Relaxed structures: R-3m KLaO2(0001) on Fm-3m ZrO2(111)

2 cells of KLaO2(0001) on 2 of ZrO2(111), with [11-20] along [10-1]; the film is strained by −3.0% and −3.0% in the plane and +2.1% along its normal. The learned potential PET-MAD placed the film on the substrate, for up to three pairs of terminations. DFT then relaxed up to 6 Å on each side of the interface, with the rest of the substrate held and the rest of the film rigid, and the same atoms of each slab alone.

The interface (6 K, 6 La, 40 O and 14 Zr atoms), relaxed in r2SCAN+rVV10:
66
Lattice="3.5926 0 0 0 6.2226 0 0 0 53.76" pbc="T T F"
O 0.003 2.074 6.846
O 1.799 5.186 6.846
Zr 1.795 3.103 7.64
Zr 3.591 6.214 7.64
O 1.798 1.035 8.38
O 0.002 4.146 8.38
O 1.797 3.109 9.788
O 0.001 6.221 9.788
Zr 1.792 1.035 10.534
Zr 3.588 4.146 10.534
O 0.001 2.072 11.262
O 1.797 5.184 11.262
O 1.796 1.037 12.732
O 0 4.148 12.732
Zr 0 2.074 13.466
Zr 1.796 5.186 13.466
O 0 0 14.199
O 1.796 3.111 14.199
O 0 2.074 15.666
O 1.796 5.186 15.666
Zr 0 0 16.399
Zr 1.796 3.111 16.399
O 1.796 1.037 17.132
O 0 4.148 17.132
O 0 0 18.599
O 1.796 3.111 18.599
Zr 1.796 1.037 19.332
Zr 0 4.148 19.332
O 0 2.074 20.066
O 1.796 5.186 20.066
O 0 4.101 21.516
O 1.796 1.09 21.591
Zr 0 2.096 22.261
Zr 1.796 5.183 22.274
O 3.591 6.135 22.979
O 1.798 3.201 23.091
O 0.003 1.97 24.379
O 1.795 5.328 24.526
Zr 3.587 0.027 25.139
Zr 1.798 3.097 25.209
O 0 4.049 25.911
O 1.803 1.188 26.092
K 0.003 1.899 28.51
O 1.799 3.005 30.093
O 0.002 0.121 30.304
La 0.002 4.189 31.249
La 1.798 1.065 31.562
O 1.798 5.138 32.613
O 0.002 2.167 32.726
K 0.002 0.031 34.563
K 1.798 3.143 34.563
O 1.797 1.068 36.461
O 0.001 4.179 36.461
La 0.001 2.106 37.711
La 1.797 5.217 37.711
O 0.002 0.032 38.963
O 1.798 3.144 38.963
K 1.798 1.069 40.859
K 0.002 4.18 40.859
O 0.001 2.054 42.686
O 1.799 5.289 42.78
La 1.797 3.153 43.863
La 0 0.028 44.142
O 0.005 4.113 45.111
O 1.798 1.196 45.31
K 0.003 2.308 46.899

The strained slab of R-3m KLaO2(0001) alone (6 K, 6 La and 12 O atoms), relaxed in r2SCAN+rVV10:
24
Lattice="3.5926 0 0 0 6.2226 0 0 0 32" pbc="T T F"
K 0 1.849 6.836
O 1.796 2.949 8.35
O 0 0.074 8.584
La 0 4.146 9.545
La 1.796 1.022 9.857
O 1.796 5.092 10.895
O 0 2.134 11.01
K 1.796 3.106 12.852
K 0 6.217 12.852
O 1.795 1.031 14.75
O 3.592 4.142 14.75
La 3.592 2.069 16.001
La 1.796 5.18 16.001
O 1.797 3.107 17.252
O 0 6.218 17.252
K 1.796 1.032 19.149
K 0 4.143 19.149
O 3.592 2.017 20.976
O 1.797 5.252 21.069
La 1.796 3.116 22.152
La 3.591 6.214 22.431
O 0.004 4.076 23.401
O 1.796 1.159 23.599
K 0.001 2.271 25.189
